Relaxed structures from a DFT study of H2O adsorbed on hydroxylated monoclinic HfO2(-111), with 2.3 terminal OH, 2.3 bridging OH and 2.3 H2O per nm²

They can include metastable forms and reference structures, such as a clean host or a free molecule. Learned potentials proposed many of the starting structures, and made any amorphous part.

A slab (H26Hf36O85), relaxed in r2SCAN+rVV10 with the first 54 atoms held:
147
Lattice="11.8704 0 0 -4.9449 11.0328 0 0 0 28" pbc="T T F"
H 5.781 0.335 5.001
H 0.175 4.016 5.002
H 6.436 7.677 5
H 2.74 1.61 5.149
H 3.403 8.965 5.148
O 3.085 2.509 5.249
H 2.27 3.106 5.204
H 9.008 5.277 5.155
O -2.521 6.178 5.25
H 8.532 6.772 5.204
O 3.746 9.864 5.249
H 2.93 10.46 5.204
O 6.57 0.337 5.549
O 0.965 4.016 5.55
O 7.226 7.679 5.548
H 7.351 2.435 5.778
H 1.745 6.111 5.779
H -3.86 9.795 5.774
O 7.866 3.129 6.224
O 2.26 6.805 6.224
O -3.345 10.486 6.223
O 10.631 0.476 6.784
O 5.026 4.154 6.785
O -0.58 7.831 6.784
O 4.208 0.469 6.934
O -1.397 4.146 6.936
O 4.867 7.824 6.936
Hf 9.511 2.274 7.338
Hf 3.906 5.952 7.338
Hf -1.699 9.63 7.337
Hf 3.778 2.548 7.42
Hf -1.828 6.225 7.42
Hf 4.438 9.903 7.42
O 8.237 0.675 7.487
O 2.632 4.353 7.487
O -2.974 8.031 7.483
Hf 6.253 0.118 7.598
O 1.75 1.951 7.561
Hf 0.649 3.796 7.598
O 8.016 5.628 7.565
Hf 6.913 7.473 7.598
O 2.41 9.307 7.561
Hf 0.501 0.396 7.899
Hf 6.766 4.074 7.9
Hf 1.161 7.751 7.899
O 5.815 2.093 8.199
O 0.21 5.771 8.199
O 6.476 9.449 8.198
O -0.583 2.231 8.48
O 5.682 5.909 8.48
O 0.077 9.586 8.479
O 8.479 3.11 8.806
O 2.873 6.789 8.806
O -2.731 10.466 8.805
O 3.736 2.854 9.457
O -1.858 6.535 9.464
O 4.401 10.204 9.454
O 6.617 0.163 9.832
O 1.018 3.849 9.843
O 7.281 7.516 9.845
O 0.202 0.29 10.02
O 6.466 3.976 10.024
O 0.866 7.644 10.025
Hf 5.462 1.994 10.352
Hf -0.142 5.673 10.36
Hf 6.125 9.348 10.357
O 4.202 0.411 10.588
Hf -0.266 2.296 10.614
O -1.4 4.091 10.579
O 4.865 7.768 10.598
Hf 0.395 9.647 10.613
Hf 5.997 5.977 10.651
O 9.653 1.686 10.824
Hf 8.508 3.493 10.805
O 4.037 5.362 10.827
Hf 2.914 7.168 10.812
O -1.559 9.029 10.827
Hf -2.701 10.834 10.806
Hf 8.392 0.109 11.024
Hf 2.786 3.777 11.04
Hf -2.819 7.45 11.046
O 1.768 1.799 11.383
O 8.042 5.488 11.386
O 2.432 9.164 11.384
O 7.231 1.949 11.556
O 1.633 5.626 11.598
O -3.978 9.289 11.572
O 4.497 2.907 11.932
O 5.166 10.265 11.93
O -1.093 6.553 11.963
O -0.227 2.699 12.627
O 0.418 10.023 12.62
O 6.023 6.326 12.664
O 8.852 3.55 12.931
O -2.369 10.9 12.936
O 3.259 7.256 12.972
O 8.035 0.029 13.153
O 2.4 3.663 13.191
O -3.162 7.362 13.194
Hf 1.49 1.692 13.502
Hf 7.747 5.381 13.513
Hf 2.141 9.081 13.502
O 0.226 0.141 13.776
Hf 7.594 1.978 13.791
O 6.507 3.804 13.825
Hf 2.023 5.668 13.777
O 0.897 7.505 13.795
Hf -3.615 9.325 13.805
O 5.614 1.403 13.91
Hf 5.131 10.614 13.95
Hf 4.472 3.219 13.955
Hf -1.117 6.908 13.988
O 6.27 8.772 13.974
Hf -1.27 3.509 14.099
O 0.072 5.085 14.086
Hf -0.612 10.862 14.094
Hf 4.991 7.202 14.204
O 4.034 5.228 14.376
O 9.637 1.643 14.471
O -1.563 8.977 14.47
O 3.211 1.622 14.643
O -2.363 5.304 14.625
O 3.866 9.085 14.61
O 0.338 2.53 15.216
O 6.708 6.26 15.178
O 1.039 10.004 15.2
H 1.555 10.713 15.625
O 7.276 1.718 15.842
H 0.877 3.095 15.776
H 7.192 6.866 15.754
O 1.95 6.008 15.926
O -3.887 9.262 15.865
O 5.163 3.274 16.143
O 5.834 10.689 16.131
H 11.094 0.571 16.193
H 5.969 2.672 16.192
H 5.514 4.173 16.232
H 0.47 6.626 16.196
O -0.428 7.082 16.157
H -0.22 8.026 16.214
H 6.674 10.123 16.18
H 3.346 6.742 16.286
H 8.073 1.718 16.379
O 4.256 7.18 16.358
H -3.094 9.27 16.406
H 2.182 5.241 16.461
H 4.061 8.114 16.52

A slab (H26Hf36O85), relaxed in r2SCAN+rVV10 with the first 54 atoms held:
147
Lattice="11.8704 0 0 -4.9449 11.0328 0 0 0 28" pbc="T T F"
H 5.781 0.335 5.001
H 0.175 4.016 5.002
H 6.436 7.677 5
H 2.74 1.61 5.149
H 3.403 8.965 5.148
O 3.085 2.509 5.249
H 2.27 3.106 5.204
H 9.008 5.277 5.155
O -2.521 6.178 5.25
H 8.532 6.772 5.204
O 3.746 9.864 5.249
H 2.93 10.46 5.204
O 6.57 0.337 5.549
O 0.965 4.016 5.55
O 7.226 7.679 5.548
H 7.351 2.435 5.778
H 1.745 6.111 5.779
H -3.86 9.795 5.774
O 7.866 3.129 6.224
O 2.26 6.805 6.224
O -3.345 10.486 6.223
O 10.631 0.476 6.784
O 5.026 4.154 6.785
O -0.58 7.831 6.784
O 4.208 0.469 6.934
O -1.397 4.146 6.936
O 4.867 7.824 6.936
Hf 9.511 2.274 7.338
Hf 3.906 5.952 7.338
Hf -1.699 9.63 7.337
Hf 3.778 2.548 7.42
Hf -1.828 6.225 7.42
Hf 4.438 9.903 7.42
O 8.237 0.675 7.487
O 2.632 4.353 7.487
O -2.974 8.031 7.483
Hf 6.253 0.118 7.598
O 1.75 1.951 7.561
Hf 0.649 3.796 7.598
O 8.016 5.628 7.565
Hf 6.913 7.473 7.598
O 2.41 9.307 7.561
Hf 0.501 0.396 7.899
Hf 6.766 4.074 7.9
Hf 1.161 7.751 7.899
O 5.815 2.093 8.199
O 0.21 5.771 8.199
O 6.476 9.449 8.198
O -0.583 2.231 8.48
O 5.682 5.909 8.48
O 0.077 9.586 8.479
O 8.479 3.11 8.806
O 2.873 6.789 8.806
O -2.731 10.466 8.805
O 3.741 2.847 9.459
O -1.868 6.519 9.458
O 4.397 10.204 9.459
O 6.62 0.161 9.841
O 1.013 3.841 9.843
O 7.276 7.516 9.835
O 0.203 0.295 10.023
O 6.47 3.969 10.022
O 0.865 7.646 10.021
Hf 5.465 1.994 10.36
Hf -0.143 5.669 10.357
Hf 6.121 9.352 10.357
O 4.209 0.412 10.606
Hf -0.266 2.295 10.643
O -1.398 4.091 10.615
Hf 5.998 5.968 10.613
O 4.863 7.769 10.601
Hf 0.396 9.647 10.617
O 9.646 1.683 10.82
Hf 8.515 3.483 10.815
O 4.039 5.359 10.813
Hf 2.904 7.162 10.808
O -1.564 9.038 10.803
Hf -2.701 10.841 10.805
Hf 8.392 0.1 11.041
Hf 2.789 3.774 11.037
Hf -2.82 7.463 11.028
O 1.779 1.804 11.386
O 8.034 5.481 11.392
O 2.43 9.157 11.397
O 7.238 1.942 11.575
O 1.623 5.614 11.581
O -3.981 9.298 11.563
O 4.515 2.917 11.94
O -1.085 6.615 11.934
O 5.17 10.276 11.939
O 6.008 6.324 12.625
O 0.409 9.985 12.634
O -0.247 2.625 12.66
O 3.219 7.216 12.941
O -2.368 10.883 12.937
O 8.851 3.557 12.973
O 2.439 3.673 13.184
O -3.176 7.371 13.159
O 3.081 11.022 13.19
Hf 1.485 1.687 13.512
Hf 7.732 5.387 13.51
Hf 2.142 9.051 13.526
Hf 7.609 1.968 13.801
O 6.496 3.821 13.837
Hf 1.981 5.633 13.793
Hf -3.618 9.318 13.798
O 0.242 0.123 13.865
O 5.625 1.409 13.923
O -0.014 5.085 13.916
O 0.901 7.487 13.897
O 6.268 8.757 13.902
Hf 4.476 3.219 13.972
Hf -1.137 6.919 13.951
Hf 5.131 10.574 13.97
Hf 4.984 7.178 14.096
Hf -0.607 10.856 14.1
Hf -1.276 3.496 14.18
O 9.65 1.583 14.452
O 4.016 5.303 14.49
O -1.572 8.972 14.497
O 3.238 1.616 14.625
O 9.454 5.382 14.625
O 3.879 8.973 14.638
O 0.489 2.617 15.177
O 6.639 6.332 15.198
O 1.049 10.005 15.204
H 1.019 3.337 15.566
H 7.154 7.045 15.618
H 1.57 10.694 15.647
O -3.946 9.032 15.847
O 7.311 1.816 15.856
O 1.642 5.321 15.857
H 6 2.699 16.191
O 5.169 3.277 16.151
H 5.494 4.185 16.235
H 0.384 6.273 16.173
O -0.464 6.831 16.178
H 6.625 9.974 16.196
O 5.819 10.58 16.159
H 11.123 0.441 16.254
H -0.168 7.738 16.342
H 8.11 1.859 16.389
H -1.851 4.776 16.418
H 2.447 5.348 16.383
H -3.146 9.047 16.381
O -1.566 3.844 16.46
H -0.744 3.803 16.961

A slab (H26Hf36O85), relaxed in r2SCAN+rVV10 with the first 54 atoms held:
147
Lattice="11.8704 0 0 -4.9449 11.0328 0 0 0 28" pbc="T T F"
H 5.781 0.335 5.001
H 0.175 4.016 5.002
H 6.436 7.677 5
H 2.74 1.61 5.149
H 3.403 8.965 5.148
O 3.085 2.509 5.249
H 2.27 3.106 5.204
H 9.008 5.277 5.155
O -2.521 6.178 5.25
H 8.532 6.772 5.204
O 3.746 9.864 5.249
H 2.93 10.46 5.204
O 6.57 0.337 5.549
O 0.965 4.016 5.55
O 7.226 7.679 5.548
H 7.351 2.435 5.778
H 1.745 6.111 5.779
H -3.86 9.795 5.774
O 7.866 3.129 6.224
O 2.26 6.805 6.224
O -3.345 10.486 6.223
O 10.631 0.476 6.784
O 5.026 4.154 6.785
O -0.58 7.831 6.784
O 4.208 0.469 6.934
O -1.397 4.146 6.936
O 4.867 7.824 6.936
Hf 9.511 2.274 7.338
Hf 3.906 5.952 7.338
Hf -1.699 9.63 7.337
Hf 3.778 2.548 7.42
Hf -1.828 6.225 7.42
Hf 4.438 9.903 7.42
O 8.237 0.675 7.487
O 2.632 4.353 7.487
O -2.974 8.031 7.483
Hf 6.253 0.118 7.598
O 1.75 1.951 7.561
Hf 0.649 3.796 7.598
O 8.016 5.628 7.565
Hf 6.913 7.473 7.598
O 2.41 9.307 7.561
Hf 0.501 0.396 7.899
Hf 6.766 4.074 7.9
Hf 1.161 7.751 7.899
O 5.815 2.093 8.199
O 0.21 5.771 8.199
O 6.476 9.449 8.198
O -0.583 2.231 8.48
O 5.682 5.909 8.48
O 0.077 9.586 8.479
O 8.479 3.11 8.806
O 2.873 6.789 8.806
O -2.731 10.466 8.805
O 3.737 2.852 9.456
O -1.861 6.533 9.462
O 4.401 10.201 9.459
O 6.619 0.162 9.834
O 1.017 3.846 9.84
O 7.28 7.518 9.848
O 0.203 0.289 10.019
O 6.468 3.974 10.025
O 0.866 7.645 10.024
Hf 5.463 1.994 10.354
Hf -0.143 5.672 10.358
Hf 6.124 9.349 10.361
O 4.201 0.411 10.588
Hf -0.266 2.295 10.61
O -1.4 4.09 10.585
O 4.866 7.77 10.609
Hf 0.394 9.647 10.61
Hf 5.998 5.975 10.653
O 9.651 1.686 10.814
Hf 8.507 3.489 10.808
O 4.038 5.36 10.821
Hf 2.913 7.164 10.813
O -1.562 9.031 10.824
Hf -2.701 10.835 10.805
Hf 8.393 0.112 11.031
Hf 2.787 3.776 11.037
Hf -2.819 7.449 11.046
O 1.767 1.798 11.382
O 8.044 5.483 11.393
O 2.434 9.164 11.385
O 7.23 1.945 11.561
O 1.631 5.621 11.589
O -3.982 9.293 11.583
O 4.498 2.906 11.932
O 5.184 10.289 11.944
O -1.094 6.562 11.955
O -0.236 2.676 12.621
O 0.413 10.024 12.615
O 6.02 6.314 12.663
O 8.854 3.53 12.941
O -2.388 10.9 12.934
O 3.248 7.241 12.967
O 8.043 0.031 13.162
O 2.396 3.658 13.185
O -3.161 7.36 13.192
Hf 1.495 1.704 13.504
Hf 7.743 5.377 13.519
Hf 2.133 9.073 13.496
Hf 7.596 1.971 13.806
O 6.509 3.799 13.838
Hf 2.015 5.659 13.777
O 0.889 7.503 13.789
Hf -3.618 9.32 13.807
O 0.241 0.143 13.911
O 5.622 1.398 13.914
Hf 4.473 3.216 13.958
O 0.058 5.083 14.033
Hf -1.125 6.903 13.981
O 6.265 8.766 13.952
Hf 5.136 10.599 13.966
Hf -1.263 3.508 14.097
Hf -0.616 10.861 14.088
Hf 4.981 7.191 14.201
O 4.035 5.221 14.364
O 9.646 1.626 14.527
O -1.577 8.986 14.475
O 3.222 1.611 14.629
O -2.366 5.304 14.626
O 3.856 9.067 14.589
O 0.361 2.601 15.2
O 6.711 6.274 15.176
O 1.03 9.997 15.198
H 1.546 10.704 15.625
H 0.075 1.819 15.684
H 7.199 6.914 15.715
O 7.265 1.72 15.859
O 1.921 5.982 15.915
O -3.916 9.13 15.876
O 5.146 3.264 16.147
O -0.426 7.088 16.142
H 5.96 2.671 16.195
H 0.476 6.627 16.169
H -0.214 8.032 16.185
H 6.654 9.873 16.217
O 5.736 10.335 16.205
H 5.479 4.167 16.256
H 3.318 6.669 16.287
O 4.219 7.138 16.339
H 8.064 1.762 16.39
H 1.987 5.152 16.402
H -3.125 9.142 16.42
H 4.016 8.067 16.522
H 10.725 0.07 16.78

A slab (H26Hf36O85), relaxed in r2SCAN+rVV10 with the first 54 atoms held:
147
Lattice="11.8704 0 0 -4.9449 11.0328 0 0 0 28" pbc="T T F"
H 5.781 0.335 5.001
H 0.175 4.016 5.002
H 6.436 7.677 5
H 2.74 1.61 5.149
H 3.403 8.965 5.148
O 3.085 2.509 5.249
H 2.27 3.106 5.204
H 9.008 5.277 5.155
O -2.521 6.178 5.25
H 8.532 6.772 5.204
O 3.746 9.864 5.249
H 2.93 10.46 5.204
O 6.57 0.337 5.549
O 0.965 4.016 5.55
O 7.226 7.679 5.548
H 7.351 2.435 5.778
H 1.745 6.111 5.779
H -3.86 9.795 5.774
O 7.866 3.129 6.224
O 2.26 6.805 6.224
O -3.345 10.486 6.223
O 10.631 0.476 6.784
O 5.026 4.154 6.785
O -0.58 7.831 6.784
O 4.208 0.469 6.934
O -1.397 4.146 6.936
O 4.867 7.824 6.936
Hf 9.511 2.274 7.338
Hf 3.906 5.952 7.338
Hf -1.699 9.63 7.337
Hf 3.778 2.548 7.42
Hf -1.828 6.225 7.42
Hf 4.438 9.903 7.42
O 8.237 0.675 7.487
O 2.632 4.353 7.487
O -2.974 8.031 7.483
Hf 6.253 0.118 7.598
O 1.75 1.951 7.561
Hf 0.649 3.796 7.598
O 8.016 5.628 7.565
Hf 6.913 7.473 7.598
O 2.41 9.307 7.561
Hf 0.501 0.396 7.899
Hf 6.766 4.074 7.9
Hf 1.161 7.751 7.899
O 5.815 2.093 8.199
O 0.21 5.771 8.199
O 6.476 9.449 8.198
O -0.583 2.231 8.48
O 5.682 5.909 8.48
O 0.077 9.586 8.479
O 8.479 3.11 8.806
O 2.873 6.789 8.806
O -2.731 10.466 8.805
O 3.742 2.859 9.456
O -1.864 6.538 9.46
O 4.407 10.217 9.461
O 6.623 0.158 9.839
O 1.015 3.845 9.836
O 7.284 7.526 9.839
O 0.204 0.291 10.025
O 6.469 3.973 10.023
O 0.865 7.649 10.022
Hf 5.462 1.994 10.359
Hf -0.143 5.673 10.356
Hf 6.124 9.349 10.361
O 4.204 0.412 10.587
Hf -0.264 2.296 10.616
O -1.405 4.093 10.582
Hf 6.001 5.978 10.618
O 4.862 7.766 10.565
Hf 0.396 9.649 10.617
O 9.655 1.679 10.842
Hf 8.508 3.49 10.81
O 4.051 5.362 10.841
Hf 2.909 7.167 10.813
O -1.563 9.041 10.827
Hf -2.701 10.844 10.809
Hf 8.396 0.095 11.043
Hf 2.787 3.781 11.038
Hf -2.821 7.46 11.045
O 1.774 1.811 11.386
O 8.03 5.492 11.391
O 2.433 9.161 11.394
O 7.236 1.934 11.564
O 1.628 5.621 11.574
O -3.978 9.296 11.589
O 4.494 2.898 11.938
O -1.1 6.593 11.94
O 5.155 10.214 11.96
O -0.222 2.706 12.615
O 6.047 6.42 12.627
O 0.432 10.025 12.626
O 8.845 3.563 12.934
O 3.249 7.237 12.947
O -2.356 10.917 12.939
O 8.043 0.009 13.198
O 2.433 3.687 13.191
O -3.168 7.376 13.207
Hf 1.487 1.718 13.509
Hf 7.742 5.391 13.524
Hf 2.163 9.062 13.522
O 0.21 0.171 13.713
O 6.487 3.818 13.744
Hf 7.602 1.984 13.787
Hf 2.001 5.664 13.802
O 0.901 7.512 13.849
Hf -3.591 9.364 13.807
O 5.621 1.424 13.939
O 0.012 5.108 13.928
Hf 4.471 3.236 13.969
Hf -1.127 6.915 13.961
Hf 5.146 10.601 13.987
Hf -1.268 3.522 14.084
Hf 5.024 7.185 14.133
O 6.341 8.792 14.114
Hf -0.592 10.869 14.094
O 9.648 1.642 14.449
O 4.027 5.312 14.46
O -1.551 8.975 14.462
O 3.223 1.632 14.64
O 9.483 5.314 14.641
O 3.9 8.987 14.636
O 0.372 2.635 15.195
O 6.601 6.19 15.183
O 1.053 10.003 15.203
H 0.893 3.314 15.655
H 1.571 10.687 15.657
O 7.312 1.849 15.845
O 1.667 5.462 15.857
H 7.193 6.584 15.884
O -3.727 9.718 15.898
O 5.203 3.36 16.115
O 5.833 10.824 16.133
H 10.97 0.739 16.18
H 6.015 2.763 16.18
H 5.554 4.265 16.151
H 0.356 6.329 16.198
O -0.472 6.921 16.165
H 6.744 10.378 16.183
H -0.137 7.822 16.285
H -2.967 10.096 16.349
H 8.101 1.848 16.391
H 2.447 5.465 16.419
H -3.587 8.15 16.652
H -2.71 6.868 16.802
O 8.269 7.21 16.946
